Relaxed point defects in AgCdGaS3 (Cm)

Each is one defect in a periodic cell, named by the atoms that it adds and removes. Nearby atoms may have rearranged, and its site needn't be the most stable one. Unless it was free, the lattice is the bulk crystal's, which may come from another functional.

Ga in place of one S atom (Ag8Cd8Ga9S23, charge +3), relaxed in r2SCAN+rVV10:
48
Lattice="-2.5884 -7.7448 5.2485 -2.5884 7.7448 5.2485 -10.7061 0 -5.2218" pbc="T T T"
S -11.382 1.916 -3.791
S -11.338 -1.932 -3.741
Cd -7.911 0.064 -3.561
S -7.995 -1.963 -2.084
S -8.06 1.984 -2.036
Ga -10.298 -1.929 -1.776
Ga -10.331 1.936 -1.834
Ga -3.488 0.02 -1.429
S -10.904 3.878 -0.662
S -10.826 -3.878 -0.607
S -10.835 0.006 -0.595
Ag -13.247 0 0.004
Ag -13.218 -3.878 0.071
Ag -6.629 -1.956 0.06
Ag -6.711 2.098 0.088
S -13.971 -1.929 1.437
S -7.309 0.075 1.436
S -7.38 -3.906 1.538
S -13.973 1.926 1.451
Cd -9.874 -3.862 1.737
Cd -9.78 -0.029 1.726
Cd -10.135 3.762 1.694
S -7.493 4.077 1.699
Cd -3.132 1.929 1.792
Cd -3.056 -1.944 2.003
Ga -7.78 6.43 2.149
S -3.951 3.893 3.137
S -3.96 -3.923 3.221
S -10.65 -1.918 3.152
S -3.995 0.034 3.181
S -10.654 1.847 3.173
Ga -6.183 -3.867 3.408
Ga -12.899 -1.963 3.363
Ga -6.233 -0.009 3.377
Ga -12.904 1.958 3.383
Ga -6.126 3.814 3.548
S -13.494 -0.009 4.531
S -6.767 -1.941 4.639
S -6.861 -5.783 4.689
S -6.783 1.908 4.669
S -6.732 5.768 4.808
Ag -9.129 -2.497 4.973
Ag -9.142 2.443 5.005
Ag -2.637 7.723 5.207
Ag -2.603 3.871 5.259
Cd -5.709 -1.95 6.973
Cd -5.712 1.991 6.998
S -6.607 0.006 8.313

Ga in place of one S atom (Ag8Cd8Ga9S23, charge -1), relaxed in r2SCAN+rVV10:
48
Lattice="-2.5884 -7.7448 5.2485 -2.5884 7.7448 5.2485 -10.7061 0 -5.2218" pbc="T T T"
S -11.404 -1.89 -3.682
S -11.405 1.904 -3.68
Cd -7.362 0.03 -3.145
S -8.146 -1.998 -1.891
S -8.152 2.034 -1.867
Ga -10.377 -1.982 -1.724
Ga -10.381 1.996 -1.719
S -10.918 -3.974 -0.577
S -10.93 3.988 -0.576
S -10.892 0.004 -0.533
Ag -13.145 -7.733 0.105
Ag -6.678 -2.198 0.19
Ag -6.656 2.177 0.206
S -7.29 -4.326 1.444
S -7.285 -0.01 1.401
S -7.277 4.314 1.441
Cd -9.777 -4.049 1.718
Cd -9.766 4.077 1.706
Cd -3.164 -2.009 1.813
Cd -9.774 0.009 1.781
Cd -3.168 1.987 1.813
S -10.658 -2.024 2.978
S -10.658 2.053 2.96
S -3.982 -3.98 3.135
S -3.95 -0.011 3.131
S -3.982 3.959 3.138
Ga -6.19 -0.006 3.338
Ga -6.225 -4.011 3.405
Ga -12.905 -1.892 3.355
Ga -12.901 1.903 3.353
Ga -6.224 3.988 3.407
S -6.719 -1.987 4.517
S -6.723 1.966 4.524
S -13.366 0.007 4.602
S -6.804 -5.783 4.77
S -6.814 5.753 4.776
Ag -9.11 -1.396 4.92
Ag -9.132 1.428 4.909
Ag -2.643 -3.947 5.256
Ag -2.612 0.005 5.269
Ag -2.65 3.951 5.266
S -3.329 -1.968 6.657
Ga -10.166 0.015 6.659
S -3.337 1.971 6.66
Cd -5.818 -1.85 6.949
Cd -5.823 1.819 6.957
S -6.504 -0.019 8.526
Ga -8.841 -0.026 8.653

Ga in place of one S atom (Ag8Cd8Ga9S23, charge -3), loosely relaxed in r2SCAN+rVV10:
48
Lattice="-2.5884 -7.7448 5.2485 -2.5884 7.7448 5.2485 -10.7061 0 -5.2218" pbc="T T T"
Cd -7.226 0.004 -3.432
S -8.013 -2.017 -2.18
S -8.006 2.027 -2.174
Ga -10.319 -1.903 -1.962
Ga -10.311 1.907 -1.954
Ga -3.679 -0.001 -1.784
Ga -11.285 0.002 -0.902
S -10.798 -3.819 -0.558
S -10.804 3.822 -0.556
Ag -6.727 -1.713 0.018
Ag -6.728 1.713 0.029
Ag -0.113 -0.002 0.136
Ag -13.127 -0.018 0.805
S -13.843 -5.542 1.23
S -13.854 5.537 1.228
S -7.914 -0.006 1.416
S -7.309 -3.825 1.492
Cd -10.448 -0.004 1.547
S -7.317 3.826 1.496
Cd -2.975 1.849 1.744
Cd -9.792 -3.709 1.781
Cd -2.983 -1.845 1.755
Cd -9.801 3.716 1.783
Ga -5.932 0.016 2.736
S -4.041 -3.779 3.086
S -4.049 3.772 3.08
S -10.696 -1.907 3.302
S -10.694 1.903 3.296
Ga -6.283 -3.829 3.476
S -2.937 0.006 3.458
Ga -6.288 3.826 3.478
Ga -12.931 -1.969 3.591
Ga -12.928 1.97 3.588
S -6.765 -1.917 4.601
S -6.77 1.916 4.607
S -6.825 -5.827 4.702
S -13.496 0.002 4.746
S -6.824 5.825 4.704
Ag -2.52 3.506 5.05
Ag -2.511 -3.508 5.057
Ag -9.153 -1.969 5.303
Ag -9.162 1.961 5.306
S -9.911 -0.005 6.761
S -3.444 -2.061 6.942
S -3.433 2.043 6.932
Cd -5.949 -1.974 6.971
Cd -5.936 1.97 6.973
S -6.616 -0.002 8.417

Ga in place of one S atom (Ag8Cd8Ga9S23, charge +2, atomic moments summing to 0.6 μB), relaxed in r2SCAN+rVV10:
48
Lattice="-2.5884 -7.7448 5.2485 -2.5884 7.7448 5.2485 -10.7061 0 -5.2218" pbc="T T T"
Ag -10.745 -0.029 -5.114
S -11.374 -1.982 -3.708
S -11.416 1.938 -3.74
Cd -7.597 -0.025 -3.56
S -8.059 -1.959 -1.985
S -8.054 1.907 -2.036
Ga -10.32 -1.945 -1.757
Ga -10.322 1.907 -1.81
S -10.861 -3.905 -0.583
S -10.88 -0.005 -0.572
S -10.851 3.875 -0.616
Ag -13.27 -3.895 0.059
Ag -6.625 -1.961 0.112
Ag -13.292 0.005 0.063
Ag -6.684 2.177 0.101
S -7.293 0.114 1.446
S -13.983 -1.954 1.462
S -13.977 1.967 1.457
S -7.4 -3.914 1.562
Cd -9.764 -0.007 1.712
Cd -3.19 1.896 1.729
S -7.465 4.182 1.683
Cd -9.9 -3.923 1.755
Cd -10.081 3.838 1.772
Cd -3.112 -1.941 1.941
S -10.666 -1.915 3.109
S -3.975 3.866 3.113
S -3.968 -3.926 3.198
S -3.988 0.029 3.202
S -10.663 1.852 3.172
Ga -6.19 -3.925 3.435
Ga -12.919 -1.945 3.397
Ga -6.225 0.006 3.392
Ga -12.921 1.943 3.398
Ga -6.148 7.675 3.506
Ga -6.155 3.896 3.582
S -6.85 -5.851 4.626
S -13.533 -0.005 4.56
S -6.733 -1.946 4.651
S -6.789 1.928 4.669
S -6.747 5.776 4.825
Ag -9.098 -2.505 4.874
Ag -9.165 2.408 5.037
Ag -2.585 3.892 5.21
Cd -5.727 -1.913 7.03
Ga -10.273 -1.103 6.995
Cd -5.722 1.937 7.015
S -6.525 0.011 8.434

Ga in place of one S atom (Ag8Cd8Ga9S23, charge -2, atomic moments summing to 0.6 μB), loosely relaxed in r2SCAN+rVV10:
48
Lattice="-2.5884 -7.7448 5.2485 -2.5884 7.7448 5.2485 -10.7061 0 -5.2218" pbc="T T T"
Cd -7.264 0.003 -3.415
S -8.065 -1.99 -2.115
S -8.059 1.999 -2.118
Ga -10.363 -1.996 -1.892
Ga -10.357 1.996 -1.888
Ga -11.366 0.001 -0.992
S -10.784 -3.886 -0.525
S -10.797 3.888 -0.524
Ag -6.7 -1.764 0.037
Ag -6.703 1.77 0.037
Ag -0.103 -0.003 0.124
Ag -13.243 0.004 0.763
S -13.838 -5.567 1.268
S -13.839 5.559 1.265
S -7.801 0 1.433
S -7.315 -3.853 1.486
Cd -10.34 -0.012 1.454
S -7.324 3.853 1.489
S -14.082 -2.089 1.669
Cd -2.98 -1.893 1.734
Cd -2.98 1.892 1.73
S -14.093 2.086 1.677
Cd -9.786 -3.768 1.832
Cd -9.798 3.778 1.832
Ga -5.996 -0.001 2.967
S -4.037 -3.799 3.077
S -4.042 3.798 3.071
S -10.669 -1.873 3.238
S -10.67 1.868 3.224
S -3.034 0.001 3.4
Ga -6.28 -3.853 3.46
Ga -6.283 3.852 3.46
Ga -12.894 -1.943 3.566
Ga -12.892 1.941 3.567
S -6.78 -1.933 4.606
S -6.78 1.93 4.604
S -6.814 -5.831 4.702
S -13.489 0 4.73
S -6.814 5.831 4.703
Ag -2.506 -3.6 5.03
Ag -2.519 3.582 5.03
Ag -9.19 -1.931 5.292
Ag -9.193 1.93 5.281
S -9.944 0.001 6.767
Cd -5.894 -1.958 6.962
Cd -5.905 1.954 6.964
S -6.601 -0.004 8.412
Ga -8.849 0 8.701

Ga in place of one Ag atom (Ag7Cd8Ga9S24, charge +2), loosely relaxed in r2SCAN+rVV10:
48
Lattice="-2.5884 -7.7448 5.2485 -2.5884 7.7448 5.2485 -10.7061 0 -5.2218" pbc="T T T"
S -11.337 -1.853 -3.88
S -11.339 1.849 -3.881
S -7.999 -1.954 -2.15
S -8.001 1.946 -2.148
Ga -10.213 -1.88 -1.843
Ga -3.648 0.001 -1.754
Ga -10.217 1.879 -1.845
S -10.881 -3.778 -0.633
S -10.847 -0.001 -0.622
S -10.883 3.776 -0.633
Ag -6.648 -1.933 -0.004
Ag -13.283 -0.007 0.033
Ag -6.652 1.926 -0.002
Ga -0.078 -0.001 0.112
S -7.378 -3.844 1.481
S -14.016 -1.936 1.494
S -7.359 -0.004 1.471
S -14.015 1.927 1.493
S -7.376 3.842 1.479
Cd -3.226 -1.921 1.724
Cd -3.228 1.92 1.726
Cd -9.852 -3.773 1.772
Cd -9.833 -0.004 1.791
Cd -9.851 3.765 1.769
S -3.993 -3.868 3.122
S -3.994 3.866 3.125
S -10.714 -1.891 3.235
S -3.971 -0.002 3.153
S -10.714 1.884 3.234
Ga -6.251 -3.84 3.393
Ga -12.951 -2.011 3.431
Ga -6.24 0 3.394
Ga -12.951 2.009 3.429
Ga -6.253 3.838 3.392
S -6.794 -5.791 4.64
S -6.792 5.79 4.636
S -6.793 -1.919 4.65
S -13.68 -0.003 4.742
S -6.797 1.916 4.651
Ag -2.61 -3.815 5.213
Ag -2.611 3.815 5.22
Ag -9.223 -1.991 5.271
Ag -9.227 1.987 5.273
S -9.793 -0.003 6.743
Cd -5.78 -1.95 6.991
Cd -12.277 -0.004 7.025
Cd -5.779 1.946 6.987
S -6.46 -0.002 8.608

Ga in place of one Cd atom (Ag8Cd7Ga9S24, charge +1), relaxed in r2SCAN+rVV10:
48
Lattice="-2.5884 -7.7448 5.2485 -2.5884 7.7448 5.2485 -10.7061 0 -5.2218" pbc="T T T"
S -11.392 -1.95 -3.82
S -11.391 1.943 -3.82
Ga -7.299 -0.003 -3.466
S -8.008 -1.816 -2.242
S -8.008 1.809 -2.24
Ga -10.31 -1.885 -1.889
Ga -10.31 1.884 -1.889
Ga -3.748 0 -1.796
S -10.812 -3.794 -0.59
S -10.84 -0.002 -0.606
S -10.812 3.79 -0.589
Ag -6.685 -1.9 -0.047
Ag -6.685 1.898 -0.043
Ag -13.264 -3.776 0.065
Ag -13.264 3.77 0.065
S -7.296 3.866 1.449
S -7.297 -3.863 1.452
S -7.366 -0.001 1.481
S -14.01 -1.881 1.582
S -14.009 1.874 1.581
Cd -3.173 -1.937 1.748
Cd -3.172 1.939 1.748
Cd -9.763 -3.853 1.756
Cd -9.841 -0.004 1.788
Cd -9.76 3.845 1.756
S -3.99 0.001 3.145
S -3.982 -3.849 3.19
S -10.635 -1.963 3.179
S -10.633 1.955 3.18
S -3.981 3.85 3.19
Ga -6.233 -3.851 3.413
Ga -6.239 0 3.41
Ga -6.233 3.85 3.411
Ga -12.873 -1.988 3.482
Ga -12.872 1.986 3.48
S -6.824 -5.789 4.647
S -6.824 5.788 4.646
S -6.82 -1.923 4.655
S -6.819 1.923 4.654
S -13.364 -0.002 4.837
Ag -2.586 -0.006 5.24
Ag -9.26 -1.861 5.293
Ag -9.258 1.869 5.298
S -10.201 0 6.798
Cd -5.799 -1.958 7.019
Cd -5.798 1.959 7.02
S -6.687 0 8.353
Ag -5.18 -0.003 10.407

Ga in place of one Cd atom (Ag8Cd7Ga9S24, charge -1), loosely relaxed in r2SCAN+rVV10:
48
Lattice="-2.5884 -7.7448 5.2485 -2.5884 7.7448 5.2485 -10.7061 0 -5.2218" pbc="T T T"
Ag -10.434 -0.014 -4.934
S -8.186 -1.853 -2.063
S -8.142 1.776 -2.116
Ga -10.348 1.944 -1.762
Ga -10.389 -1.991 -1.742
S -10.945 -3.958 -0.558
S -10.906 3.92 -0.572
S -10.917 -0.01 -0.539
Ag -6.669 -1.923 -0.075
Ag -6.688 1.926 -0.086
S -7.444 -3.777 1.51
S -0.775 -1.947 1.535
S -7.354 0.006 1.472
S -0.768 1.921 1.534
S -7.429 3.808 1.484
Cd -3.255 -1.927 1.719
Cd -3.249 1.933 1.734
Cd -9.929 -4.016 1.807
Cd -9.831 -0.017 1.779
Cd -9.921 3.995 1.808
S -4.036 -3.899 3.084
S -10.672 -1.985 3.117
S -4.041 0 3.15
S -10.69 1.959 3.096
S -4.026 3.911 3.089
Ga -6.27 -3.872 3.397
Ga -12.924 -1.918 3.409
Ga -6.291 0.004 3.417
Ga -12.943 1.898 3.408
Ga -6.263 3.883 3.381
S -6.802 -5.834 4.601
S -6.808 -1.952 4.646
S -6.806 1.971 4.631
S -6.799 5.85 4.581
S -13.316 -0.01 4.676
Ag -2.697 -3.949 5.219
Ag -9.332 -2.062 5.239
Ag -9.327 2.187 5.174
Ag -2.655 3.943 5.209
Ag -2.638 0.004 5.263
S -9.228 0.071 6.529
S -3.312 -1.97 6.689
S -3.325 1.972 6.684
Cd -5.795 -1.836 7.004
Cd -5.811 1.846 6.999
Ga -11.92 -0.086 7.083
Ga -8.608 0.015 8.63
S -6.342 0.004 8.647

Ag in place of one Cd atom (Ag17Cd15Ga16S48, charge -1), relaxed in r2SCAN+rVV10:
96
Lattice="-5.1768 -7.7448 10.497 5.1768 -7.7448 -10.497 10.7061 -7.7448 5.2218" pbc="T T T"
S 7.833 -9.627 -7.332
Ga 5.624 -9.691 -7.088
S 11.685 -13.558 -5.875
S 5.028 -11.636 -5.863
S 5.02 -7.749 -5.871
Ag 2.591 -11.609 -5.249
Ag 2.591 -7.748 -5.238
Ag 2.593 -3.887 -5.25
S 8.536 -11.613 -3.785
S 1.883 -9.683 -3.769
S 1.883 -5.813 -3.771
Cd 12.714 -13.556 -3.51
Cd 6.052 -11.629 -3.506
Cd 6.048 -7.747 -3.526
S 11.883 -15.491 -2.125
S 5.239 -13.556 -2.111
S 11.888 -11.614 -2.133
S 5.246 -9.682 -2.117
S 5.245 -5.813 -2.117
Ga 9.638 -15.491 -1.867
Ga 2.982 -13.599 -1.856
Ga 9.644 -11.621 -1.863
Ga 2.998 -9.7 -1.845
Ga 2.997 -5.794 -1.846
S 9.1 -17.428 -0.635
S 2.448 -15.492 -0.644
S 9.101 -13.554 -0.634
S 2.459 -11.638 -0.622
S 9.104 -9.684 -0.623
S 2.466 -7.747 -0.623
S 2.458 -3.857 -0.622
Ag 6.653 -17.402 0.015
Ag 0.042 -15.489 0.037
Ag 6.653 -13.577 0.014
Ag 0.013 -11.632 0.008
Ag 6.656 -9.689 -0.003
Ag 0.024 -7.747 0.02
Ag 0.013 -3.862 0.009
S 5.938 -15.49 1.451
S -0.695 -13.555 1.491
S 5.937 -11.612 1.461
S -0.696 -9.687 1.477
S 5.949 -7.747 1.46
S -0.697 -5.808 1.477
S -0.693 -1.939 1.491
Cd 10.107 -17.42 1.736
Ag 3.454 -15.501 1.668
Cd 10.107 -13.56 1.737
Cd 10.124 -9.673 1.747
Cd 3.448 -11.724 1.77
Cd 3.465 -7.75 1.753
Cd 3.448 -3.775 1.77
S 9.297 -19.365 3.121
S 9.325 -15.491 3.143
S 9.297 -11.617 3.121
S 2.658 -9.708 3.112
S 9.302 -7.746 3.143
S 2.657 -5.791 3.111
S 2.657 -13.62 3.16
Ga 7.058 -15.491 3.327
Ga 7.046 -19.361 3.381
Ga 0.449 -13.552 3.409
Ga 7.046 -11.62 3.381
Ga 0.417 -9.686 3.403
Ga 7.055 -7.747 3.385
Ga 0.416 -5.812 3.402
S 6.52 -17.426 4.605
S 6.52 -13.556 4.605
S -0.147 -11.606 4.634
S 6.509 -9.68 4.623
S -0.129 -7.749 4.635
Ag 4.073 -17.418 5.236
Ag 4.07 -13.565 5.231
Ag 4.057 -9.691 5.23
Ag 4.055 -5.802 5.229
Ag -2.574 -7.749 5.256
S 3.36 -15.491 6.722
S 3.36 -11.626 6.711
S -3.289 -9.696 6.699
S 3.359 -7.747 6.701
S -3.289 -5.801 6.699
Cd 7.524 -17.424 6.965
Cd 7.524 -13.557 6.965
Cd 0.875 -11.61 6.991
Cd 7.539 -9.681 6.987
Cd 0.876 -7.748 7.01
S 6.716 -15.491 8.368
S 6.711 -11.622 8.363
S 0.062 -9.683 8.386
Ga 4.469 -15.491 8.64
Ga 4.467 -11.616 8.633
Ga -2.195 -9.639 8.642
S 3.927 -13.552 9.873
Ag 1.478 -13.55 10.495
S 0.761 -11.625 11.957
Cd 4.946 -13.563 12.244
